Relaxed structures: I4/m Hf5Te4(100) on Pm-3m HoTl(110)

1 cell of Hf5Te4(100) on 2 of HoTl(110), with [001] along [001]; the film is strained by −1.0% and −1.1% in the plane and +1.0% along its normal. The learned potential PET-MAD placed the film on the substrate, for up to three pairs of terminations. DFT then relaxed up to 6 Å on each side of the interface, with the rest of the substrate held and the rest of the film rigid, and the same atoms of each slab alone.

The interface (15 Hf, 10 Ho, 12 Te and 10 Tl atoms), relaxed in r2SCAN+rVV10:
47
Lattice="3.7311 0 0 0 10.553 0 0 0 43.2" pbc="T T F"
Tl 1.858 2.643 6.957
Tl 1.858 7.92 6.957
Ho 3.724 0.007 7.063
Ho 3.724 5.284 7.063
Tl 1.862 0.008 9.753
Ho 3.729 2.643 9.76
Tl 1.862 5.284 9.753
Ho 3.729 7.919 9.76
Ho 0 0 12.426
Tl 1.866 2.638 12.426
Ho 0 5.277 12.426
Tl 1.866 7.915 12.426
Tl 1.838 5.425 14.822
Ho 3.203 2.636 15.134
Ho 3.164 8.133 15.295
Tl 1.327 0.074 15.539
Ho 0.33 5.394 17.311
Tl 1.226 2.384 17.711
Tl 0.952 8.382 18.121
Ho 2.752 0.139 19.166
Te 2.262 5.33 19.553
Hf 0.409 3.274 20.371
Hf 0.412 7.031 20.913
Te 2.289 1.673 21.869
Hf 2.28 4.872 22.419
Te 2.285 7.98 22.881
Hf 0.417 2.853 23.825
Hf 0.419 6.338 24.402
Te 0.417 0.144 24.726
Te 2.289 4.366 25.434
Hf 2.284 8.764 25.715
Hf 2.285 1.625 26.34
Te 0.421 7.136 27.218
Hf 0.421 10.168 27.762
Te 0.42 2.649 28.308
Hf 2.291 8.152 29.183
Hf 2.287 1.023 29.806
Te 2.284 5.418 30.085
Te 0.423 9.631 30.799
Hf 0.418 3.426 31.107
Hf 0.419 6.927 31.73
Te 2.283 1.756 32.644
Hf 2.282 4.873 33.084
Te 2.284 7.926 33.76
Hf 0.418 3.049 34.407
Hf 0.416 6.102 34.991
Te 2.283 4.297 36.242

The strained slab of I4/m Hf5Te4(100) alone (15 Hf and 12 Te atoms), relaxed in r2SCAN+rVV10:
27
Lattice="3.7311 0 0 0 10.553 0 0 0 30.24" pbc="T T F"
Te 2.349 5.603 6.668
Hf 0.483 3.793 7.888
Hf 0.483 6.885 8.483
Te 2.349 1.979 9.147
Hf 2.349 5.048 9.788
Te 2.348 8.14 10.26
Hf 0.484 2.966 11.167
Hf 0.483 6.474 11.763
Te 0.481 0.272 12.076
Te 2.35 4.481 12.793
Hf 2.346 8.878 13.074
Hf 2.347 1.739 13.699
Te 0.483 7.25 14.576
Hf 0.482 10.283 15.12
Te 0.481 2.764 15.667
Hf 2.352 8.267 16.542
Hf 2.348 1.137 17.165
Te 2.346 5.532 17.444
Te 0.484 9.745 18.157
Hf 0.479 3.541 18.465
Hf 0.48 7.042 19.088
Te 2.344 1.871 20.003
Hf 2.344 4.988 20.443
Te 2.345 8.04 21.119
Hf 0.479 3.163 21.766
Hf 0.478 6.216 22.35
Te 2.345 4.412 23.601
